Relaxed structures from a DFT study of the midpoint of the slip by 1/2[1-11] on (110) in a random bcc Mo0.917Nb0.083 alloy

They can include metastable forms and reference structures, such as a clean host or a free molecule. Learned potentials proposed many of the starting structures, and made any amorphous part.

The alloy (Mo66Nb6), relaxed in r2SCAN with the slip held at 50% of its length:
72
Lattice="7.303 -5.164 0 1.8257 10.328 0 0.4564 -1.291 13.5973" pbc="T T T"
Mo 5.475 -3.855 1.116
Mo 1.82 -1.309 1.113
Mo 4.577 -1.29 1.13
Mo 7.313 -1.291 1.116
Mo 0.899 1.304 1.132
Mo 3.647 1.298 1.108
Mo 6.405 1.277 1.112
Mo 2.717 3.874 1.123
Nb 5.485 3.87 1.119
Mo 8.238 3.87 1.13
Mo 1.819 6.453 1.115
Mo 4.552 6.462 1.123
Mo 7.285 -5.162 3.346
Mo 3.666 -2.588 3.342
Mo 5.497 -0.003 3.345
Mo 8.204 -0.003 3.347
Mo 7.308 2.576 3.348
Mo 3.64 5.162 3.331
Mo 6.398 -2.578 3.354
Nb 2.732 0.001 3.354
Mo 1.815 2.598 3.357
Mo 4.568 2.577 3.36
Mo 6.408 5.174 3.355
Mo 2.727 7.741 3.351
Mo 5.503 -3.875 5.585
Mo 1.81 -1.278 5.596
Mo 4.579 -1.281 5.587
Mo 7.297 -1.288 5.585
Mo 0.902 1.285 5.591
Mo 3.661 1.295 5.6
Mo 6.399 1.297 5.586
Mo 2.721 3.864 5.575
Mo 5.489 3.857 5.579
Mo 8.215 3.871 5.578
Mo 1.802 6.458 5.588
Nb 4.575 6.464 5.567
Mo 7.306 -5.176 7.819
Mo 3.661 -2.56 7.823
Mo 6.388 -2.579 7.81
Mo 2.746 0.007 7.815
Mo 5.487 0.007 7.816
Mo 8.186 -0.003 7.815
Mo 1.812 2.576 7.809
Mo 4.57 2.564 7.813
Mo 7.298 2.585 7.818
Nb 3.646 5.148 7.831
Mo 6.422 5.151 7.797
Mo 2.722 7.76 7.807
Mo 5.504 -3.874 9.991
Mo 7.294 -1.281 10.04
Mo 0.905 1.333 10.022
Mo 3.653 1.3 10.034
Mo 6.384 1.303 10.039
Mo 1.804 6.447 10.045
Mo 4.576 6.4 10.015
Nb 1.829 -1.302 10.109
Mo 4.595 -1.299 10.065
Mo 2.723 3.875 10.064
Mo 5.484 3.874 10.056
Mo 8.199 3.874 10.07
Nb 5.931 6.47 12.43
Mo 6.87 -3.867 12.459
Mo 5.951 -1.283 12.494
Mo 3.191 -1.238 12.542
Mo 2.27 1.287 12.47
Mo 5.009 1.286 12.462
Mo 7.768 1.281 12.483
Mo 6.866 3.831 12.491
Mo 1.375 3.864 12.481
Mo 4.108 3.861 12.492
Mo 3.17 6.46 12.477
Mo 2.262 9.029 12.545

The alloy (Mo66Nb6), relaxed in r2SCAN with the slip held at 50% of its length:
72
Lattice="7.303 -5.164 0 1.8257 10.328 0 -1.3693 0 13.5976" pbc="T T T"
Nb 5.936 -1.314 1.196
Mo 5.03 1.307 1.25
Mo 6.856 -3.897 1.263
Mo 3.127 -1.292 1.298
Mo 2.293 1.297 1.285
Mo 7.77 1.29 1.309
Mo 1.435 3.866 1.284
Mo 4.127 3.874 1.271
Mo 6.84 3.89 1.34
Mo 3.185 6.454 1.265
Mo 5.908 6.453 1.306
Mo 2.251 9.049 1.28
Mo 5.008 -2.597 3.51
Mo 1.364 0.013 3.513
Mo 4.087 -0.012 3.485
Nb 6.857 0.003 3.514
Mo 0.463 2.561 3.505
Mo 3.2 2.577 3.51
Mo 5.927 2.615 3.519
Mo 2.312 5.157 3.513
Mo 5.004 5.166 3.515
Mo 7.764 5.17 3.514
Mo 4.092 7.75 3.512
Mo 1.39 7.754 3.521
Mo 6.858 -3.859 5.725
Mo 3.184 -1.299 5.728
Mo 2.269 1.29 5.741
Nb 5.016 1.288 5.743
Mo 1.379 3.873 5.741
Mo 6.843 3.875 5.731
Mo 3.196 6.45 5.74
Mo 5.929 6.456 5.73
Mo 2.285 9.04 5.744
Mo 5.935 -1.316 5.751
Mo 7.788 1.292 5.754
Mo 4.095 3.893 5.757
Mo 5.017 -2.565 7.964
Mo 1.379 -0.01 7.958
Mo 4.1 -0.012 7.988
Mo 6.849 0 7.973
Mo 0.459 2.59 7.974
Mo 3.196 2.597 7.968
Mo 5.939 2.586 7.994
Mo 2.284 5.173 7.987
Mo 5.003 5.172 7.979
Nb 7.758 5.165 7.981
Mo 1.382 7.721 7.977
Mo 4.112 7.736 7.971
Mo 3.19 -1.31 10.187
Mo 5.94 -1.288 10.188
Mo -0.461 1.3 10.215
Nb 2.27 1.298 10.201
Mo 5.027 1.281 10.197
Mo 1.356 3.904 10.198
Mo 4.111 3.884 10.216
Mo 6.85 3.864 10.217
Mo 0.454 6.448 10.216
Mo 3.204 6.448 10.208
Mo 5.934 6.462 10.211
Mo 2.293 9.017 10.213
Mo 5.007 -2.603 12.38
Mo 4.094 0.013 12.377
Mo 6.83 -0.028 12.447
Mo 0.427 2.588 12.432
Mo 3.131 2.604 12.434
Mo 2.271 5.166 12.425
Mo 7.782 5.162 12.435
Mo 1.437 7.736 12.436
Mo 1.382 -0.008 12.471
Nb 5.941 2.588 12.487
Mo 5.021 5.188 12.467
Mo 4.141 7.738 12.457

The alloy (Mo66Nb6), relaxed in r2SCAN with the slip held at 50% of its length:
72
Lattice="7.303 -5.164 0 1.8257 10.328 0 0.4564 -1.291 13.5948" pbc="T T T"
Mo 5.475 -3.896 1.083
Mo 1.841 -1.301 1.072
Mo 4.525 -1.301 1.081
Nb 7.275 -1.284 1.079
Mo 0.931 1.27 1.083
Mo 3.641 1.302 1.08
Mo 6.355 1.328 1.102
Mo 2.769 3.891 1.057
Mo 5.477 3.87 1.065
Mo 8.232 3.869 1.105
Mo 4.575 6.445 1.086
Mo 1.838 6.454 1.098
Mo 6.836 -3.872 3.503
Mo 3.187 -1.3 3.523
Mo 5.891 -1.307 3.531
Mo 2.301 1.248 3.528
Mo 5.021 1.274 3.527
Mo 7.764 1.34 3.525
Nb 1.401 3.867 3.51
Mo 4.145 3.872 3.517
Mo 6.827 3.881 3.523
Mo 3.199 6.475 3.521
Mo 5.918 6.458 3.523
Mo 2.282 9.056 3.515
Mo 5.016 -2.595 5.741
Mo 1.378 0.013 5.731
Mo 3.203 2.584 5.748
Mo 8.666 2.588 5.737
Mo 5.017 5.163 5.748
Mo 7.749 5.163 5.746
Mo 7.765 -2.612 5.766
Mo 4.093 0.002 5.765
Nb 6.849 -0.005 5.757
Mo 5.922 2.598 5.763
Mo 2.311 5.172 5.767
Mo 4.111 7.749 5.753
Mo 6.842 -3.853 7.972
Mo 3.206 -1.302 7.967
Mo 5.927 -1.304 7.997
Mo 2.287 1.299 7.986
Mo 5.023 1.305 7.97
Mo 7.765 1.293 7.998
Mo 1.379 3.867 7.981
Mo 4.113 3.879 7.988
Mo 6.827 3.885 7.979
Mo 3.204 6.431 7.975
Mo 5.932 6.449 7.982
Nb 2.279 9.041 7.983
Mo 5.025 -2.602 10.216
Mo 7.758 -2.582 10.215
Mo 1.359 0.013 10.228
Nb 4.105 0.001 10.218
Mo 6.854 -0.012 10.199
Mo 3.193 2.603 10.21
Mo 5.931 2.594 10.219
Mo 8.673 2.579 10.213
Mo 2.286 5.147 10.22
Mo 5.023 5.165 10.215
Mo 7.762 5.175 10.226
Mo 4.109 7.735 10.223
Mo 6.839 -3.882 12.441
Mo 5.924 -1.297 12.447
Mo 2.279 1.295 12.442
Mo 5.007 1.298 12.446
Nb 7.767 1.291 12.446
Mo 1.376 3.869 12.431
Mo 4.106 3.878 12.448
Mo 6.843 3.891 12.446
Mo 3.218 6.452 12.446
Mo 3.189 -1.3 12.456
Mo 5.931 6.445 12.45
Mo 2.288 9.042 12.453

The alloy (Mo66Nb6), relaxed in r2SCAN with the slip held at 50% of its length:
72
Lattice="7.303 -5.164 0 1.8257 10.328 0 -0.4564 1.291 13.5983" pbc="T T T"
Mo 4.541 -1.296 1.091
Nb 7.294 -1.301 1.088
Mo 0.923 1.274 1.086
Mo 3.649 1.288 1.085
Mo 6.384 1.292 1.104
Mo 2.747 3.885 1.097
Mo 5.458 3.876 1.073
Mo 8.219 3.887 1.1
Mo 4.57 6.449 1.096
Mo 7.293 6.443 1.091
Mo 1.845 6.462 1.082
Mo 3.664 9.045 1.086
Mo 6.371 -2.604 3.328
Mo 2.74 -0.004 3.32
Mo 5.449 0.019 3.342
Mo 1.833 2.541 3.304
Mo 4.541 2.576 3.276
Mo 7.309 2.641 3.262
Mo 6.38 5.142 3.333
Mo 5.479 7.745 3.309
Mo 2.761 7.757 3.308
Mo 1.833 10.328 3.308
Nb 0.919 5.18 3.416
Mo 3.68 5.162 3.352
Mo 5.016 -2.587 5.747
Mo 0.479 2.599 5.74
Mo 3.18 2.577 5.746
Nb 5.938 2.566 5.701
Mo 7.748 5.182 5.736
Mo 1.393 7.734 5.74
Mo 6.839 -0.062 5.833
Mo 1.373 0.003 5.761
Mo 4.1 -0.02 5.766
Mo 2.307 5.184 5.828
Mo 5.005 5.211 5.798
Mo 4.098 7.761 5.75
Nb 6.843 -3.868 7.991
Mo 3.195 -1.298 7.989
Mo 5.93 -1.278 7.996
Mo 2.293 1.284 7.98
Mo 5.014 1.281 8.007
Mo 7.754 1.296 7.997
Mo 1.382 3.875 8.011
Mo 4.126 3.875 7.977
Mo 6.856 3.869 7.996
Mo 3.19 6.468 8.002
Mo 5.911 6.468 7.996
Mo 2.288 9.016 7.984
Mo 5.017 -2.571 10.232
Mo 1.372 -0.011 10.22
Mo 4.113 -0.019 10.223
Mo 6.849 -0.001 10.226
Mo 0.444 2.593 10.24
Nb 3.195 2.582 10.224
Mo 5.943 2.569 10.21
Mo 2.283 5.184 10.216
Mo 5.019 5.176 10.216
Mo 7.759 5.161 10.217
Mo 1.371 7.734 10.226
Mo 4.106 7.75 10.228
Mo 7.773 1.28 12.445
Mo 6.852 -3.868 12.461
Mo 3.188 -1.3 12.465
Mo 5.924 -1.295 12.455
Mo 2.276 1.278 12.466
Mo 5.012 1.287 12.458
Mo 1.375 3.876 12.458
Mo 4.093 3.884 12.466
Nb 6.848 3.878 12.452
Mo 3.198 6.457 12.455
Mo 5.927 6.475 12.458
Mo 2.3 9.03 12.465

The alloy (Mo66Nb6), relaxed in r2SCAN with the slip held at 50% of its length:
72
Lattice="7.303 -5.164 0 1.8257 10.328 0 1.3693 0 13.5967" pbc="T T T"
Mo 4.543 -1.294 1.107
Nb 7.298 -1.306 1.093
Mo 0.919 1.272 1.098
Mo 3.645 1.294 1.097
Mo 6.372 1.303 1.12
Mo 2.759 3.873 1.111
Mo 5.467 3.869 1.096
Mo 8.218 3.881 1.116
Mo 7.292 6.444 1.1
Mo 1.84 6.467 1.091
Mo 4.569 6.455 1.108
Mo 3.661 9.045 1.094
Mo 6.372 -2.597 3.342
Mo 2.743 0.007 3.32
Mo 5.444 0.001 3.33
Mo 1.834 2.563 3.327
Mo 4.562 2.585 3.35
Mo 7.303 2.612 3.326
Mo 3.676 5.158 3.329
Mo 6.389 5.153 3.332
Mo 9.129 5.163 3.312
Mo 5.477 7.741 3.32
Mo 2.752 7.757 3.33
Nb 8.221 0.013 3.367
Mo 0.914 1.308 5.518
Mo 4.58 6.439 5.547
Mo 7.311 6.455 5.547
Mo 3.653 9.024 5.51
Mo 4.532 -1.303 5.57
Mo 7.305 -1.317 5.596
Mo 3.591 1.293 5.563
Nb 6.378 1.292 5.623
Mo 2.741 3.869 5.573
Mo 5.48 3.901 5.577
Mo 8.24 3.886 5.566
Mo 1.878 6.465 5.577
Mo 5.026 -2.585 8.001
Mo 7.758 -2.574 8.005
Nb 1.371 -0.005 7.952
Mo 4.182 -0.01 7.99
Mo 3.216 2.589 8.002
Mo 5.932 2.619 8.027
Mo 8.651 2.575 7.998
Mo 2.277 5.155 8.007
Mo 4.995 5.183 8.014
Mo 7.704 5.179 7.994
Mo 4.109 7.718 7.977
Mo 6.864 -0.02 8.067
Mo 6.851 -3.866 10.227
Mo 3.192 -1.302 10.222
Mo 5.94 -1.319 10.248
Mo 8.684 -1.3 10.241
Mo 2.28 1.297 10.24
Nb 5.019 1.289 10.245
Mo 7.772 1.277 10.229
Mo 4.101 3.897 10.238
Mo 6.844 3.89 10.228
Mo 9.582 3.877 10.221
Mo 3.189 6.45 10.233
Mo 5.928 6.462 10.238
Mo 5.015 -2.593 12.463
Mo 7.754 -2.594 12.46
Mo 1.373 0.004 12.458
Mo 4.106 -0.013 12.476
Mo 6.846 -0.009 12.467
Mo 3.197 2.584 12.459
Mo 5.918 2.594 12.474
Nb 8.672 2.592 12.456
Mo 2.295 5.156 12.456
Mo 5.021 5.167 12.46
Mo 7.748 5.185 12.466
Mo 4.126 7.746 12.468

The alloy (Mo66Nb6), relaxed in r2SCAN with the slip held at 50% of its length:
72
Lattice="7.303 -5.164 0 1.8257 10.328 0 -1.3693 0 13.597" pbc="T T T"
Mo 5.464 -3.883 1.116
Mo 1.838 -1.279 1.107
Mo 4.541 -1.294 1.113
Nb 7.299 -1.309 1.087
Mo 0.92 1.273 1.108
Mo 3.645 1.294 1.101
Mo 6.375 1.3 1.115
Mo 2.758 3.872 1.107
Mo 5.465 3.866 1.101
Mo 8.218 3.884 1.128
Mo 1.842 6.47 1.101
Mo 4.568 6.454 1.112
Mo 3.646 -2.583 3.344
Mo 0.006 -0.004 3.338
Mo 2.743 0.001 3.343
Mo 5.454 -0.004 3.324
Mo 1.834 2.557 3.345
Mo 4.557 2.587 3.346
Mo 7.298 2.621 3.339
Mo 3.671 5.164 3.34
Mo 6.378 5.163 3.347
Mo 2.752 7.756 3.345
Mo 6.381 -2.603 3.351
Nb 0.924 5.173 3.364
Mo 5.483 -3.882 5.57
Mo 1.825 -1.286 5.574
Mo 4.566 -1.31 5.562
Mo 7.297 -1.317 5.583
Mo 0.924 1.297 5.556
Mo 3.648 1.284 5.563
Nb 6.379 1.296 5.586
Mo 2.748 3.874 5.581
Mo 5.46 3.898 5.577
Mo 8.213 3.88 5.567
Mo 1.847 6.469 5.59
Mo 4.562 6.453 5.569
Mo 2.794 -0.017 7.749
Mo 3.658 -2.597 7.779
Mo 6.404 -2.563 7.816
Mo 5.482 -0.024 7.829
Mo 1.854 2.603 7.754
Mo 4.55 2.592 7.819
Mo 7.268 2.587 7.826
Mo 0.911 5.172 7.805
Mo 3.634 5.178 7.813
Mo 6.342 5.172 7.797
Mo 2.745 7.722 7.818
Nb 0.011 0 7.855
Mo 3.184 -1.317 10.218
Nb 2.273 1.292 10.185
Mo 5.069 1.289 10.234
Mo 1.366 3.894 10.218
Mo 4.125 3.887 10.246
Mo 6.872 3.886 10.222
Mo 5.925 6.469 10.242
Mo 5.922 -1.291 10.261
Mo -0.503 1.311 10.293
Mo 0.469 6.435 10.26
Mo 3.198 6.446 10.259
Mo 2.269 9.009 10.292
Mo 5.002 -2.583 12.474
Mo 1.368 -0.009 12.488
Mo 4.088 -0.001 12.463
Mo 6.863 -0.012 12.462
Mo 0.469 2.582 12.46
Mo 3.181 2.591 12.47
Nb 5.935 2.584 12.474
Mo 2.288 5.161 12.478
Mo 5.02 5.178 12.479
Mo 7.755 5.174 12.488
Mo 1.386 7.745 12.486
Mo 4.108 7.736 12.483

The alloy (Mo66Nb6), relaxed in r2SCAN with the slip held at 50% of its length:
72
Lattice="7.303 -5.164 0 1.8257 10.328 0 0.4564 -1.291 13.5962" pbc="T T T"
Mo 5.459 -3.882 1.13
Mo 1.828 -1.281 1.125
Mo 4.528 -1.288 1.125
Nb 7.29 -1.3 1.102
Mo 0.92 1.274 1.124
Mo 3.65 1.287 1.123
Mo 6.384 1.293 1.12
Mo 2.766 3.873 1.132
Mo 5.479 3.864 1.108
Mo 8.218 3.886 1.13
Mo 1.845 6.466 1.096
Mo 4.566 6.455 1.121
Mo 7.305 -5.166 3.347
Mo 3.642 -2.582 3.349
Mo 5.447 -0.001 3.336
Mo 7.303 2.614 3.339
Mo 3.68 5.159 3.346
Mo 6.378 5.162 3.348
Mo 2.754 7.754 3.344
Mo 6.377 -2.598 3.359
Mo 2.736 0.006 3.354
Nb 8.23 0.008 3.364
Mo 1.834 2.561 3.354
Mo 4.564 2.582 3.355
Mo 5.471 -3.877 5.574
Mo 1.837 -1.287 5.583
Mo 4.555 -1.301 5.581
Mo 7.299 -1.314 5.6
Mo 0.925 1.302 5.573
Mo 3.633 1.293 5.591
Nb 6.382 1.29 5.59
Mo 2.745 3.875 5.59
Mo 5.465 3.888 5.592
Mo 8.216 3.875 5.57
Mo 1.857 6.462 5.593
Mo 4.566 6.451 5.581
Nb 7.31 -5.162 7.814
Mo 3.658 -2.592 7.811
Mo 6.391 -2.567 7.805
Mo 2.75 -0.011 7.807
Mo 5.46 -0.01 7.835
Mo 8.217 -0.004 7.802
Mo 1.83 2.591 7.827
Mo 4.558 2.601 7.811
Mo 7.3 2.59 7.821
Mo 3.661 5.166 7.812
Mo 6.377 5.17 7.816
Mo 2.749 7.725 7.813
Mo 4.586 -1.345 10.029
Mo 7.294 -1.279 10.031
Mo 6.385 1.286 10.013
Mo 2.721 3.945 10.037
Mo 1.842 6.47 9.996
Mo 5.489 -3.894 10.055
Mo 1.837 -1.314 10.054
Mo 0.901 1.296 10.073
Nb 3.635 1.298 10.089
Mo 5.473 3.883 10.053
Mo 8.209 3.853 10.069
Mo 4.577 6.454 10.053
Nb 7.781 1.283 12.436
Mo 6.811 -3.869 12.49
Mo 3.184 -1.267 12.477
Mo 5.917 -1.293 12.464
Mo 2.273 1.278 12.53
Mo 5.026 1.29 12.507
Mo 1.405 3.809 12.452
Mo 4.123 3.845 12.481
Mo 6.829 3.91 12.493
Mo 3.223 6.462 12.483
Mo 5.912 6.473 12.5
Mo 2.283 9.061 12.5
